Relaxed point defects in NaBiO3 (R-3)

Each is one defect in a periodic cell, named by the atoms that it adds and removes. Nearby atoms may have rearranged, and its site needn't be the most stable one. Unless it was free, the lattice is the bulk crystal's, which may come from another functional.

One O vacancy (Bi14Na14O41), relaxed in r2SCAN:
69
Lattice="2.7932 8.0634 -5.2999 -5.5865 6.4507 5.2999 8.3797 1.6127 5.2999" pbc="T T T"
O 1.001 8.374 -3.133
Bi 2.828 8.14 -2.3
Bi 3.037 4.935 -1.715
Bi 0.159 9.801 -1.705
Bi 5.772 9.698 -1.456
O 2.053 9.472 -0.802
O 2.515 6.745 -0.717
O -0.913 8.324 -0.697
O 7.782 9.536 -0.667
O -0.443 11.487 -0.659
O 1.907 3.553 -0.637
Na 0.247 6.554 0.332
Na 2.991 11.405 0.333
Na 5.946 6.314 0.443
Na 8.532 8.113 1.14
Na -2.55 8.151 1.221
Na 0.267 13.041 1.22
Na 0.239 3.346 1.255
Na 2.931 8.088 1.299
O 1.254 1.438 2.191
O 1.224 5.221 2.238
O 4.154 6.286 2.231
O -1.42 6.37 2.231
O 0.86 8.099 2.211
O 6.421 8.06 2.191
O -1.587 10.035 2.25
O 3.976 9.997 2.221
O 1.341 11.206 2.225
O -1.894 12.884 2.175
O 3.701 12.917 2.244
O -1.898 3.228 2.257
O 6.805 5.155 2.28
O 9.72 6.417 2.29
O 6.874 11.249 2.27
O 1.241 14.857 2.281
O 3.612 3.119 2.404
Bi 3.001 4.896 3.329
Bi 8.617 4.94 3.308
Bi -2.551 4.955 3.27
Bi 0.228 9.777 3.273
Bi 5.781 9.761 3.255
Bi 3.033 14.644 3.256
Bi 5.797 6.534 3.598
Bi 0.237 6.563 3.584
Bi 3.011 11.406 3.567
O 7.96 3.408 4.645
O -0.89 5.119 4.606
O -3.529 6.301 4.617
O 7.624 6.317 4.613
O 2.054 6.398 4.573
O 5.133 8.244 4.606
O -0.467 8.258 4.609
O 1.88 9.98 4.613
O -0.757 11.146 4.614
O 4.807 11.104 4.605
O 2.339 13.078 4.615
O 4.751 14.747 4.576
O 2.316 3.546 4.742
O 4.698 5.141 4.657
Na 5.818 3.35 5.625
Na 3.021 8.214 5.648
Na 5.809 12.975 5.622
Na -2.565 8.141 5.764
Na 2.996 4.992 6.531
Na 0.139 9.697 6.599
O 4.047 6.835 7.528
O 1.417 7.993 7.521
O 3.743 9.724 7.574
Bi 3.041 8.165 8.889
